Relaxed surfaces of LiTa3O8 (C2/c)

Miller indices refer to the conventional cell with roughly a = 9.4 Å, b = 11.6 Å, c = 5.0 Å, beta = 90.9°. A slab's termination, or an adsorbate's site, needn't be the most stable one. Unless it was free, the lattice is the bulk crystal's, which may come from another functional.

A (110) slab (4 Li, 32 O and 12 Ta atoms), relaxed in r2SCAN:
48
Lattice="5.0494 0 0 0.0859 7.4659 0 0 0 30.6904" pbc="T T F"
O 0.832 3.219 7.353
O 3.043 4.611 8.706
Ta 1.407 3.606 8.92
O 2.375 1.931 9.438
O 0.573 5.45 9.351
Li 1.539 7.205 9.616
O 4.808 3.077 10.125
Ta 3.979 5.235 10.232
O 3.427 7.062 10.156
Ta 3.815 1.497 10.594
O 0.497 0.656 11.189
O 2.362 4.329 11.23
O 4.833 5.215 12.027
O 2.979 1.68 12.226
Ta 1.364 4.513 12.822
Ta 1.257 0.665 13.002
O 2.081 6.413 13.036
O 0.462 2.742 13.12
O 4.707 0.425 13.918
O 2.977 3.915 13.901
Li 3.833 6 14.2
Ta 3.851 2.288 14.278
O 2.233 1.316 14.621
O 0.585 5 14.717
O 4.551 2.466 15.974
O 2.902 6.15 16.07
Ta 1.284 5.178 16.413
Li 1.303 1.465 16.49
O 2.159 3.551 16.789
O 0.428 7.041 16.772
O 4.673 4.724 17.57
O 3.054 1.053 17.655
Ta 3.879 6.801 17.689
Ta 3.771 2.953 17.868
O 2.156 5.786 18.465
O 0.302 2.251 18.663
O 2.773 3.137 19.46
O 4.638 6.81 19.502
Ta 1.321 5.969 20.097
O 1.709 0.404 20.534
Ta 1.156 2.231 20.458
O 0.327 4.389 20.565
Li 3.596 0.26 21.075
O 4.562 2.016 21.339
O 2.76 5.535 21.252
Ta 3.728 3.86 21.771
O 2.092 2.855 21.984
O 4.303 4.246 23.337

A (22-1) slab (8 Li, 64 O and 24 Ta atoms), relaxed in r2SCAN:
96
Lattice="7.4664 0 0 -1.6156 12.385 0 0 0 26.5016" pbc="T T F"
O 1.587 1.457 7.538
O 4.479 7.727 7.622
O -0.829 11.206 7.721
O 3.006 5.606 7.867
O 3.371 10.404 7.892
O 0.739 4.176 8.056
O -0.666 6.37 8.32
Li 4.74 11.743 8.265
O 3.919 0.72 8.492
Ta 4.884 6.035 8.468
O 1.818 7.893 8.546
Ta 0.442 12.201 8.548
O 6.409 1.819 8.577
Ta 1.299 6.014 8.573
Li -0.533 9.474 8.554
O 5.029 4.103 8.663
Ta 0.712 2.489 8.841
Ta 3.501 8.903 8.791
Ta 4.615 2.288 9.207
O 0.939 10.551 9.59
O 2.75 2.968 9.684
O 5.337 9.32 9.659
O 1.211 0.673 9.94
O 4.363 6.705 10.112
O 1.518 5.648 10.391
O 4.495 11.711 10.631
O 0.402 3.172 10.705
O 3.063 9.383 10.784
O 5.021 1.934 11.011
O 0.586 8.169 11.197
Ta 5.134 9.943 11.435
Ta 1.285 9.972 11.369
Ta 2.128 3.646 11.47
O 3.794 4.629 11.733
O 6.333 5.77 11.711
Li 6.28 3.651 11.779
O -0.608 10.586 11.787
O 1.922 11.828 11.784
Li 1.322 0.317 11.891
Ta 5.242 0.228 12.013
Ta 4.427 6.42 12.102
Ta 0.558 6.471 12.078
O 5.16 8.233 12.287
O 2.422 2.128 12.529
O 7.032 0.971 12.705
O 2.665 7.032 12.669
O 1.231 4.728 12.789
O 4.227 10.908 13.062
O 1.508 9.626 13.44
O 6.119 3.421 13.713
O 4.685 1.118 13.833
O 0.318 7.178 13.797
O 4.928 6.021 13.973
O 0.575 12.301 14.215
Ta 2.923 1.729 14.4
Ta 6.792 1.679 14.423
Ta 2.108 7.921 14.489
Li 6.028 7.832 14.611
Li 1.07 4.499 14.723
O 3.813 8.706 14.717
O -1.124 9.948 14.715
O 1.017 2.379 14.791
O 3.557 3.52 14.769
Ta 5.222 4.503 15.032
Ta 0.6 10.591 15.067
Ta 4.45 10.563 15.133
O 5.149 12.365 15.305
O 2.329 6.215 15.491
O 2.671 11.151 15.717
O -0.518 4.978 15.797
O 1.24 8.824 15.871
O 5.832 2.501 16.11
O 2.987 1.445 16.39
O 6.14 7.476 16.562
O 4.6 5.182 16.818
O 0.398 11.215 16.843
O 4.796 9.983 16.912
Ta 2.735 5.862 17.294
Ta 6.638 5.661 17.661
Ta 2.233 11.631 17.71
O 2.322 4.046 17.838
Ta 6.051 2.135 17.928
O 0.941 6.33 17.924
Li -1.199 11.06 17.948
O 5.533 0.257 17.956
Ta 2.467 2.114 18.034
O 3.431 7.429 18.009
Ta 5.293 8.333 17.953
O 0.549 1.78 18.182
Li 0.994 8.792 18.237
O 6.612 3.974 18.446
O 4.344 2.543 18.635
O 2.364 10.13 18.609
O -0.903 9.328 18.781
O 2.871 0.423 18.879
O 5.763 6.693 18.964

A (010) slab (4 Li, 32 O and 12 Ta atoms), relaxed in r2SCAN:
48
Lattice="5.0494 0 0 0.1719 9.438 0 0 0 25.3544" pbc="T T F"
O 3.109 1.768 6.864
O 4.637 7.671 6.864
O 0.454 3.562 7.546
O 2.243 5.876 7.546
Ta 4.064 2.427 8.138
Ta 3.682 7.011 8.138
Ta 1.348 4.719 8.747
O 2.918 3.601 9.081
O 4.828 5.837 9.081
Li 1.262 0 9.241
O 4.672 0.987 9.22
O 3.074 8.451 9.22
O 0.547 3.578 10.343
O 2.15 5.86 10.343
O 2.179 1.134 10.624
O 0.517 8.304 10.624
Ta 3.787 0 10.732
Li 3.873 4.719 10.855
Ta 1.251 2.48 11.671
Ta 1.445 6.958 11.671
O 4.651 1.27 11.96
O 3.095 8.168 11.96
O 2.868 3.374 12.125
O 4.878 6.064 12.125
O 0.343 3.374 13.229
O 2.353 6.064 13.229
O 2.126 1.27 13.394
O 0.57 8.168 13.394
Ta 3.776 2.48 13.684
Ta 3.97 6.958 13.684
Li 1.348 4.719 14.499
Ta 1.262 0 14.622
O 4.704 1.134 14.731
O 3.042 8.304 14.731
O 3.072 3.578 15.011
O 4.674 5.86 15.011
Li 3.787 0 16.114
O 2.147 0.987 16.135
O 0.549 8.451 16.135
O 0.393 3.601 16.273
O 2.303 5.837 16.273
Ta 3.873 4.719 16.607
Ta 1.539 2.427 17.217
Ta 1.158 7.011 17.217
O 2.978 3.562 17.809
O 4.768 5.876 17.809
O 0.585 1.768 18.491
O 2.112 7.671 18.491

A (11-1) slab (6 Li, 48 O and 18 Ta atoms), relaxed in r2SCAN with the first 26 atoms held:
72
Lattice="7.4664 0 0 -1.5574 8.829 0 0 0 27.5645" pbc="T T F"
O 1.562 5.185 11.632
O 4.289 6.473 11.75
Ta 2.174 3.041 12.069
Li 6.049 3.041 12.096
O 6.994 0.065 12.251
O 2.426 1.242 12.474
O 3.824 3.859 12.604
O 6.338 5.016 12.921
O 0.621 7.397 13.214
O 3.107 8.658 13.303
Ta 0.596 5.492 13.437
Ta 4.437 5.515 13.448
O 1.25 3.598 13.626
O 6.1 2.059 13.938
Ta 2.914 0.142 14.116
Ta 6.755 0.164 14.128
O 2.685 5.828 14.261
O 5.171 7.089 14.35
O 1.012 0.641 14.643
O 3.526 1.798 14.961
O 4.924 4.415 15.09
O 0.356 5.591 15.314
Li 1.301 2.616 15.469
Ta 5.176 2.616 15.496
O 1.504 8.013 15.815
O 5.788 0.472 15.932
O 5.495 6.476 7.729
O 1.734 1.435 7.757
Li 6.093 0.12 8.043
O 1.052 7.146 8.175
O 4.275 0.942 8.353
O 6.523 2.023 8.607
Ta 2.625 0.047 8.787
O 0.916 4.277 8.842
Ta 0.792 2.37 9.194
O 3.201 5.82 9.381
Ta 5.209 6.176 9.415
Ta 4.75 2.444 9.535
O 5.331 4.196 9.713
Ta 1.373 5.859 9.733
O 4.652 8.103 9.735
O 1.248 0.537 9.976
O 2.892 2.737 10.025
O -0.494 6.462 10.251
O 1.973 8.046 10.507
O 5.171 1.552 11.077
O 0.478 2.78 11.069
Ta 3.738 8.326 11.353
Li -0.291 8.246 11.495
Li 6.083 6.239 16.07
Ta 2.055 6.16 16.212
O 6.872 2.876 16.496
O 2.179 4.105 16.487
O 3.819 6.44 17.058
O -1.18 8.023 17.314
O 4.459 2.92 17.54
O 6.102 5.12 17.588
O 1.141 6.383 17.83
Ta 4.42 8.626 17.832
O 2.019 1.461 17.851
Ta 2.6 3.212 18.03
Ta 0.584 8.31 18.149
O 2.592 8.666 18.183
Ta 6.558 3.287 18.37
O 6.434 1.38 18.722
Ta 4.725 5.61 18.778
O 0.828 3.634 18.957
O 3.075 4.715 19.212
O 4.741 7.34 19.39
Li 1.258 5.537 19.522
O 5.616 4.222 19.808
O 0.298 8.01 19.836

A (110) slab (6 Li, 48 O and 18 Ta atoms), relaxed in r2SCAN with the first 28 atoms held:
72
Lattice="5.0494 0 0 0.0859 7.4659 0 0 0 38.004" pbc="T T F"
O 2.238 1.312 14.62
O 0.61 5.005 14.764
O 4.525 2.461 15.927
O 2.898 6.154 16.07
Li 1.262 1.374 16.466
Ta 1.285 5.249 16.482
O 0.373 7.019 16.776
O 2.167 3.588 16.859
O 3.049 1.064 17.639
O 4.656 4.699 17.562
Ta 3.809 6.798 17.745
Ta 3.787 2.957 17.757
O 2.131 5.851 18.501
O 0.358 2.204 18.556
O 4.692 6.762 19.448
O 2.918 3.115 19.503
Ta 1.262 6.009 20.247
Ta 1.24 2.168 20.259
O 1.915 0.436 20.365
O 0.394 4.268 20.442
O 2.882 5.378 21.145
O 4.676 1.947 21.228
Li 3.701 0.127 21.538
Ta 3.765 3.717 21.522
O 2.152 2.812 21.934
O 0.524 6.505 22.077
O 4.439 3.962 23.24
O 2.726 0.189 23.384
O 0.819 3.248 7.366
O 3.032 4.628 8.726
Ta 1.395 3.628 8.934
O 2.368 1.949 9.44
O 0.558 5.464 9.374
Li 1.528 7.207 9.616
O 4.799 3.09 10.135
O 3.412 7.073 10.164
Ta 3.962 5.246 10.259
Ta 3.809 1.506 10.586
O 0.494 0.663 11.18
O 2.349 4.35 11.256
O 4.822 5.23 12.052
O 2.98 1.69 12.223
Ta 1.349 4.54 12.859
Ta 1.251 0.67 12.995
O 2.086 6.426 13.044
O 0.465 2.746 13.112
O 4.707 0.417 13.905
O 2.977 3.922 13.903
Ta 3.836 2.288 14.226
Li 3.843 6.018 14.253
Li 1.206 2.948 23.751
Ta 1.214 6.679 23.778
O 0.256 1.084 24.099
O 2.072 5.045 24.101
O 4.585 6.22 24.892
Ta 3.712 0.83 25.009
O 2.963 2.54 24.96
Ta 3.7 4.427 25.145
O 2.07 7.277 25.781
O 0.227 3.736 25.952
O 2.7 4.616 26.748
O 4.47 0.838 26.824
Ta 1.24 7.46 27.418
Ta 1.087 3.72 27.745
O 1.637 1.894 27.84
O 0.25 5.876 27.869
Li 3.521 1.759 28.388
O 4.491 3.503 28.63
O 2.681 7.018 28.564
Ta 3.655 5.339 29.07
O 2.017 4.338 29.278
O 4.23 5.718 30.638

A (22-1) slab (12 Li, 96 O and 36 Ta atoms), relaxed in r2SCAN with the first 48 atoms held:
144
Lattice="7.4664 0 0 -1.6156 12.385 0 0 0 32.4648" pbc="T T F"
O 1.504 9.641 13.413
O 6.1 3.403 13.658
O 4.665 1.09 13.813
O 0.356 7.193 13.76
O 4.924 6.01 13.946
O 0.563 12.258 14.155
Ta 2.914 1.659 14.472
Ta 6.755 1.684 14.475
Ta 2.116 7.771 14.547
Li 5.991 7.78 14.573
O 3.526 3.503 14.708
O -1.187 9.917 14.683
O 1.012 2.307 14.8
O 3.766 8.721 14.775
Li 1.301 4.444 14.91
Ta 5.176 4.453 14.936
Ta 0.538 10.54 15.008
Ta 4.379 10.565 15.011
O 5.113 12.351 15.328
O 2.368 6.214 15.537
O -0.53 5.031 15.724
O 2.627 11.134 15.67
O 1.192 8.821 15.826
O 5.788 2.583 16.07
O 3.062 1.331 16.395
O 6.042 7.478 16.639
O 0.298 11.267 16.741
O 4.607 5.164 16.795
O 4.866 10.084 16.928
O 2.121 3.948 17.137
Ta 2.855 5.734 17.454
Ta 6.696 5.759 17.457
Ta 2.058 11.846 17.529
Li -1.533 11.854 17.555
O 0.371 1.607 17.665
O 3.468 7.578 17.69
O 5.324 0.411 17.757
O 0.954 6.382 17.781
Li 1.243 8.519 17.891
Ta 5.118 8.528 17.917
Ta 2.095 2.23 17.989
Ta 5.936 2.255 17.993
O 6.671 4.041 18.31
O 2.31 10.289 18.519
O 4.185 2.824 18.652
O -0.589 9.106 18.705
O 2.75 0.511 18.807
O 5.73 6.658 19.052
O 1.591 1.456 7.551
O 4.468 7.74 7.599
O -0.819 11.212 7.729
O 2.995 5.624 7.834
O 3.371 10.418 7.88
O 0.741 4.177 8.066
Li 4.763 11.744 8.21
O -0.671 6.374 8.289
Ta 4.88 6.047 8.424
O 3.924 0.733 8.468
O 1.808 7.906 8.524
O 6.417 1.832 8.588
O 5.013 4.109 8.582
Ta 1.295 6.015 8.556
Li -0.49 9.48 8.57
Ta 0.456 12.187 8.574
Ta 3.485 8.913 8.773
Ta 0.727 2.484 8.851
Ta 4.608 2.307 9.169
O 5.345 9.311 9.636
O 0.951 10.559 9.602
O 2.762 2.97 9.694
O 1.221 0.676 9.955
O 4.367 6.7 10.081
O 1.529 5.662 10.374
O 4.515 11.714 10.649
O 0.417 3.172 10.72
O 3.076 9.383 10.768
O 5.028 1.967 10.986
O 0.607 8.159 11.179
Ta 5.144 9.941 11.395
Ta 1.307 9.959 11.412
Ta 2.139 3.61 11.51
Li 6.295 3.65 11.745
O 3.803 4.628 11.727
O 6.343 5.775 11.7
O -0.603 10.573 11.774
O 1.953 11.831 11.761
Li 1.326 0.33 11.925
Ta 5.239 0.293 11.982
Ta 0.582 6.454 12.047
Ta 4.431 6.422 12.058
O 5.154 8.237 12.282
O 2.421 2.1 12.544
O 7.005 0.966 12.742
O 2.689 7.031 12.685
O 1.257 4.729 12.804
O 4.22 10.901 13.071
O 3.014 5.398 19.394
O 1.845 2.948 19.723
O -1.489 11.57 19.661
O 4.545 9.267 19.78
O 6.429 1.813 19.92
O 2.08 8.061 20.183
Ta -0.815 9.845 20.418
Ta 2.802 9.877 20.407
Li 0.057 3.583 20.54
Ta 3.61 3.621 20.483
Li 2.555 0.264 20.72
O 5.281 4.467 20.704
O 0.371 5.726 20.691
O 3.431 11.67 20.738
O 0.891 10.523 20.765
Ta 6.711 0.303 20.955
Ta 5.927 6.34 21.053
Ta 2.09 6.358 21.07
O -0.839 8.14 21.286
O 3.822 1.947 21.479
O 0.966 0.741 21.745
O 4.158 6.915 21.697
O 2.719 4.585 21.816
O 5.705 10.637 22.09
O 2.867 9.599 22.384
O 0.162 3.237 22.51
O 6.087 0.944 22.771
O 1.889 6.988 22.829
O 6.283 5.74 22.863
Ta 4.242 1.606 23.296
Ta 0.656 1.43 23.613
Ta 3.749 7.385 23.692
O 2.432 2.082 23.877
Ta 6.778 4.112 23.891
Li 0.257 6.819 23.895
O 5.425 8.393 23.941
Ta 5.939 10.283 23.909
O 2.221 12.19 23.883
O 4.925 3.181 23.997
Ta 2.354 10.252 24.041
O 0.439 9.925 24.176
Li 2.471 4.555 24.255
O -0.973 12.122 24.398
O 3.863 5.88 24.585
O 4.239 10.675 24.631
O 0.587 5.087 24.736
O -0.208 2.458 24.914
O 2.766 8.559 24.866

A (131) slab (8 Li, 64 O and 24 Ta atoms), relaxed in r2SCAN with the first 46 atoms held:
96
Lattice="8.9626 0 0 -2.0765 10.5649 0 0 0 28.6636" pbc="T T F"
O 6.126 4.609 11.704
O -0.328 3.378 11.885
Ta 3.906 4.823 12.146
Ta 6.599 6.594 12.085
Ta 3.167 1.243 12.175
O -0.488 6.193 12.222
Li -1.603 10.037 12.237
O 2.085 5.166 12.335
O 4.615 6.554 12.465
O 1.759 7.804 12.5
O 4.232 9.883 12.697
O 6.745 8.214 13.062
O 8.438 0.979 13.294
O 0.255 10.293 13.259
O 2.006 2.366 13.424
O 4.578 1.339 13.537
Li 3.618 8.06 13.522
Ta 0.185 2.709 13.613
Ta 0.923 6.289 13.584
Ta 6.454 0.938 13.674
O 4.419 4.154 13.874
O 6.927 2.923 14.055
O 6.577 5.94 14.262
O 0.309 4.625 14.401
O -0.041 7.642 14.609
O 2.468 6.411 14.79
Ta 0.432 9.627 14.99
Li 3.269 2.505 15.142
Ta 5.963 4.276 15.08
Ta 6.701 7.856 15.05
O 2.308 9.226 15.126
O 4.88 8.199 15.239
O 6.631 0.272 15.405
O -1.552 9.586 15.369
O 0.141 2.351 15.602
O 2.654 0.682 15.967
O 5.127 2.761 16.164
O 2.271 4.011 16.199
O 4.801 5.399 16.329
Li 8.49 0.528 16.426
O 7.374 4.372 16.442
Ta 2.98 5.742 16.518
Ta 3.719 9.322 16.488
Ta 0.287 3.971 16.579
O 7.214 7.187 16.778
O 0.76 5.956 16.959
O 4.283 5.039 7.47
Li 5.157 6.74 7.534
O 6.394 8.109 7.834
O 0.728 0.15 8.398
O 2.515 2.764 8.637
Ta 4.078 3.982 8.868
O 5.995 0.63 9.063
Ta 1.067 1.728 9.266
O 5.851 3.457 9.256
Ta 7.082 8.917 9.262
O -0.481 2.768 9.43
O 1.304 6.439 9.959
O 3.266 8.537 9.953
O -0.067 8.849 9.955
O 3.855 5.237 10.178
O 6.694 7.27 10.383
O 5.929 9.842 10.445
Ta 3.969 10.248 10.527
Ta 1.552 8.054 10.619
Ta 7.023 3.147 10.74
O 1.516 1.166 10.953
Li 0.685 5.038 11.014
O 2.016 10.541 11.116
O 3.753 2.913 11.389
O 6.456 1.606 11.521
O 0.43 8.958 17.143
O 3.133 7.652 17.275
O 4.87 0.024 17.548
Li 6.201 5.527 17.649
O 5.371 9.399 17.711
Ta -0.137 7.417 17.923
Ta 5.334 2.511 18.045
Ta 2.917 0.317 18.137
O 0.957 0.722 18.218
O 0.192 3.295 18.281
O 3.031 5.328 18.486
O 6.953 1.716 18.709
O 3.62 2.028 18.711
O 5.582 4.126 18.705
O 7.367 7.797 19.234
Ta -0.196 1.648 19.402
O 1.035 7.108 19.407
Ta 5.819 8.836 19.398
O 0.891 9.935 19.601
Ta 2.808 6.583 19.795
O 4.371 7.801 20.027
O 6.158 10.415 20.265
O 0.492 2.456 20.83
Li 1.73 3.825 21.13
O 2.603 5.525 21.194

A (101) slab (10 Li, 80 O and 30 Ta atoms), relaxed in r2SCAN with the first 68 atoms held:
120
Lattice="10.767 0 0 0 11.5655 0 0 0 28.4032" pbc="T T F"
O 2.16 2.06 11.737
O 7.543 3.723 11.737
O 7.269 0.567 11.816
O 1.885 5.215 11.816
O 7.426 6.517 11.835
O 2.042 10.832 11.835
O 2.23 8.061 11.867
O 7.614 9.288 11.867
Li 8.94 1.816 11.993
Li 3.556 3.966 11.993
Ta 8.94 7.74 11.993
Ta 3.556 9.609 11.993
O 4.882 8.061 12.119
O 10.265 9.288 12.119
O 10.61 0.567 12.17
O 4.952 2.06 12.249
O 10.336 3.723 12.249
O 5.227 5.215 12.17
O 10.453 6.517 12.151
O 5.07 10.832 12.151
Ta 1.543 6.787 13.04
Ta 6.926 10.561 13.04
Ta 1.404 1.004 13.155
Ta 6.788 4.779 13.155
O 8.762 7.843 13.945
O 3.378 9.505 13.945
O 3.26 0.734 14.044
O 8.644 5.049 14.044
O 3.104 6.35 14.025
O 8.487 10.998 14.025
O 8.832 2.278 14.076
O 3.449 3.505 14.076
Ta 4.774 1.957 14.202
Ta 10.158 3.826 14.202
Li 4.774 7.599 14.202
Li 10.158 9.749 14.202
O 0.717 2.278 14.327
O 6.1 3.505 14.327
O 6.288 0.734 14.359
O 0.905 5.049 14.359
O 6.445 6.35 14.378
O 1.061 10.998 14.378
O 0.787 7.843 14.458
O 6.171 9.505 14.458
Ta 8.144 1.004 15.248
Ta 2.761 4.779 15.248
Ta 8.006 6.787 15.364
Ta 2.623 10.561 15.364
O 9.706 0.567 16.233
O 4.596 2.06 16.154
O 9.98 3.723 16.154
O 4.322 5.215 16.233
O 9.862 6.517 16.252
O 4.667 8.061 16.284
O 10.05 9.288 16.284
O 4.479 10.832 16.252
Li 0.609 1.816 16.41
Li 5.993 3.966 16.41
Ta 0.609 7.74 16.41
Ta 5.993 9.609 16.41
O 7.318 8.061 16.536
O 1.935 9.288 16.536
O 2.28 0.567 16.587
O 7.663 5.215 16.587
O 2.123 6.517 16.568
O 7.507 10.832 16.568
O 7.389 2.06 16.666
O 2.006 3.723 16.666
O 10.127 7.873 7.22
O 4.743 9.475 7.22
Ta 10.481 7.794 8.913
Ta 5.098 9.554 8.913
O 0.647 6.223 9.504
O 6.031 11.125 9.504
O 1.063 0.46 9.585
O 6.73 2.28 9.644
O 1.346 3.502 9.644
O 6.446 5.322 9.585
O 6.195 8.157 9.565
O 0.812 9.191 9.565
O 4.002 1.412 9.739
O 9.386 4.371 9.739
Ta 2.191 1.81 9.913
Ta 7.575 3.973 9.913
O 3.918 6.522 9.963
Li 2.475 7.723 9.961
O 8.945 7.87 10.007
O 3.562 9.478 10.007
Li 7.859 9.625 9.961
O 9.302 10.826 9.963
Ta 5.766 1.029 10.741
Ta 0.382 4.754 10.741
Ta 5.452 6.769 10.81
Ta 0.069 10.579 10.81
Ta 4.096 6.769 17.593
Ta 9.48 10.579 17.593
Ta 3.783 1.029 17.662
Ta 9.166 4.754 17.662
O 5.63 6.522 18.44
Li 7.073 7.723 18.442
O 0.603 7.87 18.397
O 5.987 9.478 18.397
Li 1.69 9.625 18.442
O 0.247 10.826 18.44
Ta 7.357 1.81 18.49
Ta 1.974 3.973 18.49
O 5.547 1.412 18.664
O 0.163 4.371 18.664
O 8.486 0.46 18.819
O 2.819 2.28 18.759
O 8.203 3.502 18.759
O 3.103 5.322 18.819
O 3.354 8.157 18.838
O 8.737 9.191 18.838
O 8.901 6.223 18.899
O 3.518 11.125 18.899
Ta 9.834 7.794 19.49
Ta 4.451 9.554 19.49
O 10.189 7.873 21.183
O 4.806 9.475 21.183

A (10-1) slab (10 Li, 80 O and 30 Ta atoms), relaxed in r2SCAN:
120
Lattice="10.6199 0 0 0 11.5655 0 0 0 26.2021" pbc="T T F"
O 7.891 7.824 7.342
O 2.581 9.525 7.342
O 0.48 7.947 7.425
O 5.79 9.401 7.425
O 5.447 6.014 7.732
O 0.137 11.334 7.732
O 4.671 0.401 7.753
O 9.98 5.382 7.753
Ta 9.46 7.178 8.035
Ta 4.15 10.17 8.035
Ta 1.821 8.2 8.741
Ta 7.131 9.148 8.741
Li 1.639 1.933 8.908
Li 6.949 3.85 8.908
O 3.737 8.012 9.073
O 9.047 9.336 9.073
Ta 5.029 6.42 9.359
Ta 10.339 10.928 9.359
Ta 4.874 1.014 9.648
O 3.51 2.274 9.584
O 8.82 3.508 9.584
Ta 10.184 4.769 9.648
O 8.888 0.619 9.661
O 6.486 2.04 9.694
O 1.176 3.743 9.694
O 3.578 5.164 9.661
O 9.048 6.582 9.736
O 3.738 10.766 9.736
O 1.105 6.705 9.791
O 6.473 7.845 9.819
O 1.163 9.503 9.819
O 6.415 10.644 9.791
O 1.01 0.653 10.139
O 6.32 5.13 10.139
Ta 8.235 1.948 10.819
Ta 2.926 3.835 10.819
Li 8.204 7.532 11.214
Li 2.895 9.816 11.214
O 4.945 0.583 11.494
O 10.255 5.199 11.494
O 9.925 2.115 11.762
O 4.615 3.668 11.762
O 4.83 6.444 11.846
O 10.14 10.905 11.846
Ta 0.763 6.814 11.899
Ta 6.073 10.534 11.899
Ta 0.883 0.986 12.02
O 2.238 2.279 11.998
O 7.547 3.504 11.998
Ta 6.193 4.797 12.02
O 2.387 7.851 12.044
O 10.066 8.089 11.954
O 4.756 9.259 11.954
O 7.697 9.497 12.044
O 7.499 0.773 12.147
O 2.189 5.01 12.147
O 7.428 6.322 12.464
O 2.118 11.026 12.464
Li 4.064 1.86 13.101
Li 9.374 3.923 13.101
Ta 4.064 7.616 13.101
Ta 9.374 9.732 13.101
O 0.7 6.322 13.738
O 6.01 11.026 13.738
O 0.629 0.773 14.055
O 5.939 5.01 14.055
Ta 7.245 0.986 14.182
O 5.89 2.279 14.204
O 0.58 3.504 14.204
Ta 1.935 4.797 14.182
O 5.741 7.851 14.158
O 8.682 8.089 14.248
O 3.372 9.259 14.248
O 0.431 9.497 14.158
Ta 7.365 6.814 14.303
Ta 2.055 10.534 14.303
O 8.823 2.115 14.44
O 3.513 3.668 14.44
O 3.297 6.444 14.356
O 8.607 10.905 14.356
O 3.183 0.583 14.708
O 8.493 5.199 14.708
Li 10.543 7.532 14.988
Li 5.233 9.816 14.988
Ta 10.512 1.948 15.383
Ta 5.202 3.835 15.383
O 7.118 0.653 16.064
O 1.808 5.13 16.064
O 7.023 6.705 16.411
O 1.655 7.845 16.383
O 6.965 9.503 16.383
O 1.713 10.644 16.411
O 9.86 0.619 16.541
O 1.641 2.04 16.508
O 6.951 3.743 16.508
O 4.55 5.164 16.541
O 9.7 6.582 16.466
O 4.39 10.766 16.466
Ta 3.254 1.014 16.554
O 4.618 2.274 16.618
O 9.928 3.508 16.618
Ta 8.564 4.769 16.554
Ta 3.099 6.42 16.843
Ta 8.409 10.928 16.843
O 4.391 8.012 17.129
O 9.701 9.336 17.129
Li 6.489 1.933 17.294
Li 1.179 3.85 17.294
Ta 6.307 8.2 17.461
Ta 0.997 9.148 17.461
Ta 9.288 7.178 18.167
Ta 3.978 10.17 18.167
O 3.457 0.401 18.449
O 8.767 5.382 18.449
O 2.681 6.014 18.47
O 7.991 11.334 18.47
O 7.648 7.947 18.777
O 2.338 9.401 18.777
O 0.237 7.824 18.86
O 5.547 9.525 18.86
